Relaxed crystal structures

CdNiBr4 (R-3m), relaxed in r2SCAN+rVV10:
{"group": "R-3m", "cell": {"a": 3.791, "c": 37.392}, "sites": [["Cd", "3a", 0, 0, 0], ["Ni", "3b", 0, 0, 0.5], ["Br", "6c", 0, 0, 0.1301], ["Br", "6c", 0, 0, 0.2889]]}

NiTeO4 (P21/c), relaxed in r2SCAN+rVV10:
{"group": "P2_1/c", "cell": {"a": 5.508, "b": 4.622, "c": 5.566, "beta": 113.48}, "sites": [["Ni", "2a", 0, 0, 0], ["Te", "2d", 0.5, 0, 0.5], ["O", "4e", 0.1726, 0.3116, 0.8577], ["O", "4e", 0.6524, 0.2799, 0.3298]]}

NiCrO4 (P2/c), relaxed in r2SCAN+rVV10:
{"group": "P2/c", "cell": {"a": 4.36, "b": 5.466, "c": 4.648, "beta": 89.5}, "sites": [["Ni", "2f", 0.5, 0.6614, 0.25], ["Cr", "2e", 0, 0.1819, 0.25], ["O", "4g", 0.2213, 0.1085, 0.9366], ["O", "4g", 0.2538, 0.3746, 0.4019]]}

HgNiBr4 (R-3m), relaxed in r2SCAN+rVV10:
{"group": "R-3m", "cell": {"a": 3.804, "c": 37.49}, "sites": [["Hg", "3a", 0, 0, 0], ["Ni", "3b", 0, 0, 0.5], ["Br", "6c", 0, 0, 0.1303], ["Br", "6c", 0, 0, 0.2874]]}

NiHfS2Br2 (R-3m), relaxed in r2SCAN+rVV10:
{"group": "R-3m", "cell": {"a": 3.636, "c": 36.295}, "sites": [["Hf", "3a", 0, 0, 0], ["Ni", "3b", 0, 0, 0.5], ["Br", "6c", 0, 0, 0.1276], ["S", "6c", 0, 0, 0.2938]]}

NiHfS2Br2 (R-3m), relaxed in HSE06+D3:
{"group": "R-3m", "cell": {"a": 3.62, "c": 35.394}, "sites": [["Hf", "3a", 0, 0, 0], ["Ni", "3b", 0, 0, 0.5], ["Br", "6c", 0, 0, 0.1265], ["S", "6c", 0, 0, 0.2928]]}

NiSnS2Br2 (R-3m), relaxed in r2SCAN+rVV10:
{"group": "R-3m", "cell": {"a": 3.653, "c": 36.312}, "sites": [["Sn", "3a", 0, 0, 0], ["Ni", "3b", 0, 0, 0.5], ["Br", "6c", 0, 0, 0.1278], ["S", "6c", 0, 0, 0.2929]]}

NiTeO4 (Cmmm), relaxed in r2SCAN+rVV10:
{"group": "Cmmm", "cell": {"a": 6.277, "b": 6.647, "c": 3.097}, "sites": [["Ni", "2a", 0, 0, 0], ["Te", "2c", 0.5, 0, 0.5], ["O", "4h", 0.2019, 0, 0.5], ["O", "4i", 0, 0.3096, 0]]}
